Relaxed structures from a DFT study of a free-standing (100) film of 6 cation layers cut from monoclinic (P21/c) HfO2; with 4 H2O taken up on each face per 27 Å² cell

They can include metastable forms, forms that only their symmetry keeps from distorting, and reference structures, such as a clean host or a free molecule. Many lattices were held, and may come from another functional. Learned potentials proposed many of the starting structures, and made any amorphous part.

A film (16 H, 12 Hf and 32 O atoms), relaxed in r2SCAN+rVV10:
60
Lattice="5.1829 0 0 0 5.2489 0 0 0 34.2" pbc="T T F"
H 1.392 2.244 7.011
H 1.204 4.869 7.011
O 1.327 0.517 7.376
O 1.269 3.142 7.375
H 2.174 0.435 7.875
H 0.422 3.059 7.875
H 0.677 0.827 9.043
H 3.729 1.307 8.981
H 1.92 3.451 9.043
H 4.051 3.932 8.981
O 3.319 0.439 9.16
O 4.461 3.064 9.16
O 0.742 1.003 10.01
O 1.855 3.627 10.01
Hf 2.422 0.218 10.953
Hf 0.175 2.842 10.953
O 3.847 1.524 11.819
O 3.932 4.148 11.819
O 1.352 1.584 12.327
O 1.245 4.209 12.327
Hf 4.984 0.282 13.196
Hf 2.795 2.906 13.196
O 4.375 2.069 14.21
O 3.405 4.693 14.21
O 0.815 0.217 14.963
O 1.781 2.841 14.962
Hf 0.213 2.006 15.977
Hf 2.384 4.631 15.977
O 3.844 0.678 16.831
O 3.935 3.303 16.831
O 1.344 0.784 17.364
O 1.253 3.409 17.365
Hf 2.804 2.081 18.218
Hf 4.975 4.706 18.218
O 4.373 1.246 19.232
O 3.407 3.871 19.233
O 1.783 2.019 19.985
O 0.813 4.643 19.986
Hf 0.204 1.181 21
Hf 2.392 3.805 21
O 3.943 2.503 21.869
O 3.836 5.127 21.869
O 1.256 2.564 22.377
O 1.341 5.188 22.377
Hf 2.766 1.245 23.243
Hf 5.013 3.869 23.243
O 4.445 0.458 24.186
O 3.335 3.082 24.187
O 1.87 1.024 25.035
O 0.728 3.649 25.035
H 1.455 0.158 25.212
H 4.506 0.627 25.155
H 1.143 2.783 25.211
H 3.275 3.251 25.156
H 3.012 1.008 26.323
H 4.771 3.632 26.323
O 3.859 0.917 26.822
O 3.926 3.541 26.824
H 3.989 1.813 27.187
H 3.797 4.437 27.189

A film (16 H, 12 Hf and 32 O atoms), relaxed in r2SCAN+rVV10:
60
Lattice="5.1829 0 0 0 5.2489 0 0 0 34.2" pbc="T T F"
H 1.391 2.271 7.004
H 1.199 4.895 7.005
O 1.326 0.542 7.371
O 1.263 3.167 7.369
H 2.172 0.454 7.871
H 0.418 3.078 7.87
H 0.677 0.836 9.037
H 3.729 1.31 8.979
H 1.913 3.461 9.037
H 4.045 3.934 8.979
O 3.316 0.443 9.156
O 4.458 3.067 9.156
O 0.74 1.007 10.005
O 1.851 3.631 10.005
Hf 2.419 0.22 10.949
Hf 0.172 2.845 10.949
O 3.845 1.526 11.814
O 3.929 4.15 11.814
O 1.349 1.586 12.322
O 1.242 4.211 12.323
Hf 4.981 0.283 13.192
Hf 2.793 2.908 13.191
O 4.372 2.069 14.206
O 3.403 4.693 14.207
O 0.813 0.217 14.958
O 1.778 2.841 14.958
Hf 0.211 2.005 15.973
Hf 2.381 4.63 15.973
O 3.842 0.677 16.827
O 3.932 3.301 16.826
O 1.341 0.782 17.36
O 1.251 3.407 17.36
Hf 2.802 2.079 18.214
Hf 4.973 4.703 18.214
O 4.371 1.243 19.228
O 3.405 3.868 19.229
O 1.781 2.016 19.98
O 0.811 4.64 19.981
Hf 0.202 1.177 20.995
Hf 2.39 3.801 20.995
O 3.941 2.498 21.863
O 3.834 5.122 21.863
O 1.254 2.559 22.373
O 1.339 5.184 22.373
Hf 2.766 1.24 23.238
Hf 5.01 3.865 23.238
O 4.448 0.456 24.178
O 3.329 3.081 24.179
O 1.88 1.023 25.037
O 0.715 3.647 25.036
H 1.45 0.163 25.206
H 4.494 0.592 25.154
H 1.144 2.786 25.204
H 3.283 3.216 25.155
H 3.021 0.92 26.334
H 4.76 3.544 26.333
O 3.875 0.85 26.823
O 3.908 3.475 26.826
H 3.92 2.57 27.196
H 3.864 5.195 27.194

A film (16 H, 12 Hf and 32 O atoms), relaxed in r2SCAN+rVV10:
60
Lattice="5.1829 0 0 0 5.2489 0 0 0 34.2" pbc="T T F"
H 1.33 1.717 7.006
H 1.254 4.342 7.006
O 1.346 0.805 7.357
O 1.238 3.429 7.357
H 2.191 0.742 7.863
H 0.392 3.367 7.863
H 3.953 2.33 8.889
H 3.812 4.953 8.89
H 0.693 0.909 9.033
H 1.89 3.533 9.033
O 3.295 0.488 9.154
O 4.471 3.113 9.153
O 0.746 0.981 10.014
O 1.837 3.605 10.014
Hf 2.416 0.196 10.955
Hf 0.167 2.82 10.955
O 3.839 1.514 11.825
O 3.926 4.138 11.825
O 1.339 1.577 12.328
O 1.243 4.201 12.329
Hf 4.977 0.271 13.201
Hf 2.788 2.895 13.201
O 4.366 2.055 14.217
O 3.4 4.679 14.218
O 0.81 0.204 14.967
O 1.772 2.829 14.967
Hf 0.206 1.992 15.983
Hf 2.377 4.616 15.983
O 3.838 0.663 16.837
O 3.928 3.288 16.837
O 1.337 0.768 17.37
O 1.246 3.393 17.371
Hf 2.798 2.065 18.224
Hf 4.968 4.689 18.224
O 4.366 1.23 19.239
O 3.4 3.854 19.239
O 1.776 2.001 19.991
O 0.806 4.625 19.992
Hf 0.197 1.163 21.006
Hf 2.385 3.788 21.006
O 3.936 2.484 21.875
O 3.829 5.109 21.875
O 1.249 2.546 22.383
O 1.334 5.17 22.383
Hf 2.76 1.227 23.249
Hf 5.007 3.851 23.249
O 4.439 0.441 24.192
O 3.327 3.065 24.192
O 1.863 1.007 25.042
O 0.721 3.632 25.042
H 1.449 0.141 25.219
H 4.502 0.612 25.16
H 1.135 2.765 25.219
H 3.264 3.237 25.16
H 3.008 0.995 26.328
H 4.76 3.62 26.328
O 3.854 0.907 26.827
O 3.914 3.531 26.828
H 3.981 1.803 27.193
H 3.787 4.427 27.194
